Relaxed surfaces of FeAs (Pnma)

Miller indices refer to the conventional cell with roughly a = 5.5 Å, b = 3.4 Å, c = 6.0 Å. A slab's termination, or an adsorbate's site, needn't be the most stable one. Unless it was free, the lattice is the bulk crystal's, which may come from another functional.

A (101) slab (8 As and 8 Fe atoms), relaxed in RPBE:
16
Lattice="3.3128 0 0 0 8.2237 0 0 0 21.2765" pbc="T T F"
As 0.828 7.322 7.038
As 0.828 2.64 7.486
Fe 2.485 0.765 7.771
Fe 0.828 4.997 7.874
Fe 2.485 3.142 9.319
Fe 0.828 7.358 9.428
As 2.485 5.539 9.502
As 2.485 0.779 10.149
As 0.828 2.931 11.127
Fe 2.485 4.576 11.848
As 0.828 6.395 11.775
Fe 0.828 0.568 11.957
Fe 2.485 6.938 13.403
Fe 0.828 2.945 13.506
As 2.485 1.07 13.79
As 2.485 4.612 14.239

A (101) slab with H added as an adsorbate (16 As, 16 Fe and 1 H atoms, net moment 0.6 μB), relaxed in RPBE with the first 16 atoms held:
33
Lattice="6.6257 0 0 0 8.2237 0 0 0 21.2765" pbc="T T F"
As 0.828 7.322 5.788
As 4.141 7.322 5.788
As 0.828 2.64 6.236
As 4.141 2.64 6.236
Fe 2.485 0.765 6.521
Fe 5.797 0.765 6.521
Fe 0.828 4.997 6.624
Fe 4.141 4.997 6.624
Fe 2.485 3.142 8.069
Fe 5.797 3.142 8.069
Fe 0.828 7.358 8.178
Fe 4.141 7.358 8.178
As 2.485 5.539 8.252
As 5.797 5.539 8.252
As 2.485 0.779 8.899
As 5.797 0.779 8.899
As 0.828 2.94 9.87
As 4.141 2.944 9.872
As 4.141 6.369 10.387
Fe 4.141 0.586 10.648
Fe 2.475 4.592 10.611
Fe 5.806 4.591 10.615
Fe 0.829 0.522 10.742
As 0.828 6.398 10.719
Fe 0.83 2.912 12.23
Fe 4.14 2.922 12.222
Fe 2.833 6.898 12.251
Fe 5.448 6.899 12.252
As 2.524 1.064 12.51
As 5.758 1.065 12.51
As 2.513 4.543 13.004
As 5.769 4.542 13.005
H 4.14 6.882 13.321

A (101) slab (16 As and 16 Fe atoms), relaxed in RPBE with the first 16 atoms held:
32
Lattice="6.6257 0 0 0 8.2237 0 0 0 21.2765" pbc="T T F"
As 0.828 7.322 5.788
As 4.141 7.322 5.788
As 0.828 2.64 6.236
As 4.141 2.64 6.236
Fe 2.485 0.765 6.521
Fe 5.797 0.765 6.521
Fe 0.828 4.997 6.624
Fe 4.141 4.997 6.624
Fe 2.485 3.142 8.069
Fe 5.797 3.142 8.069
Fe 0.828 7.358 8.178
Fe 4.141 7.358 8.178
As 2.485 5.539 8.252
As 5.797 5.539 8.252
As 2.485 0.779 8.899
As 5.797 0.779 8.899
As 0.828 2.933 9.877
As 4.141 2.941 9.871
As 4.141 6.382 10.461
Fe 2.47 4.582 10.607
Fe 5.812 4.582 10.608
As 0.828 6.408 10.597
Fe 0.828 0.553 10.73
Fe 4.141 0.582 10.683
Fe 4.141 2.948 12.232
Fe 2.626 6.94 12.169
Fe 5.656 6.941 12.169
Fe 0.828 2.953 12.257
As 2.51 1.08 12.534
As 5.772 1.08 12.534
As 2.517 4.605 12.995
As 5.765 4.605 12.995

A (101) slab with O added as an adsorbate (16 As, 16 Fe and 1 O atoms, net moment 0.3 μB), relaxed in RPBE with the first 16 atoms held:
33
Lattice="6.6257 0 0 0 8.2237 0 0 0 21.2765" pbc="T T F"
As 0.828 7.322 5.788
As 4.141 7.322 5.788
As 0.828 2.64 6.236
As 4.141 2.64 6.236
Fe 2.485 0.765 6.521
Fe 5.797 0.765 6.521
Fe 0.828 4.997 6.624
Fe 4.141 4.997 6.624
Fe 2.485 3.142 8.069
Fe 5.797 3.142 8.069
Fe 0.828 7.358 8.178
Fe 4.141 7.358 8.178
As 2.485 5.539 8.252
As 5.797 5.539 8.252
As 2.485 0.779 8.899
As 5.797 0.779 8.899
As 4.141 2.947 9.84
As 0.828 2.939 9.859
As 0.828 6.372 10.444
Fe 2.483 4.596 10.625
Fe 5.799 4.596 10.625
Fe 0.828 0.547 10.661
Fe 4.141 0.496 10.694
As 4.141 6.377 10.688
Fe 0.828 2.889 12.205
Fe 4.141 2.86 12.152
Fe 2.216 6.882 12.366
Fe 6.066 6.882 12.366
As 2.504 1.079 12.459
As 5.778 1.079 12.459
As 2.527 4.445 13.005
As 5.755 4.445 13.005
O 0.828 6.935 13.529

A (101) slab with O added as an adsorbate (16 As, 16 Fe and 1 O atoms, net moment 1 μB), relaxed in RPBE with the first 16 atoms held:
33
Lattice="6.6257 0 0 0 8.2237 0 0 0 21.2765" pbc="T T F"
As 0.828 7.322 5.788
As 4.141 7.322 5.788
As 0.828 2.64 6.236
As 4.141 2.64 6.236
Fe 2.485 0.765 6.521
Fe 5.797 0.765 6.521
Fe 0.828 4.997 6.624
Fe 4.141 4.997 6.624
Fe 2.485 3.142 8.069
Fe 5.797 3.142 8.069
Fe 0.828 7.358 8.178
Fe 4.141 7.358 8.178
As 2.485 5.539 8.252
As 5.797 5.539 8.252
As 2.485 0.779 8.899
As 5.797 0.779 8.899
As 0.817 2.935 9.871
As 4.139 2.947 9.874
As 0.831 6.381 10.451
Fe 0.847 0.55 10.639
Fe 5.78 4.61 10.569
Fe 4.159 0.556 10.674
Fe 2.473 4.566 10.677
As 4.09 6.413 10.656
Fe 0.605 2.866 12.187
Fe 4.413 2.87 12.238
Fe 5.937 6.892 12.157
As 2.474 1.363 12.439
As 5.852 0.969 12.506
Fe 2.163 6.736 12.458
As 2.472 4.253 13.035
As 5.873 4.614 12.989
O 2.455 8.171 13.585
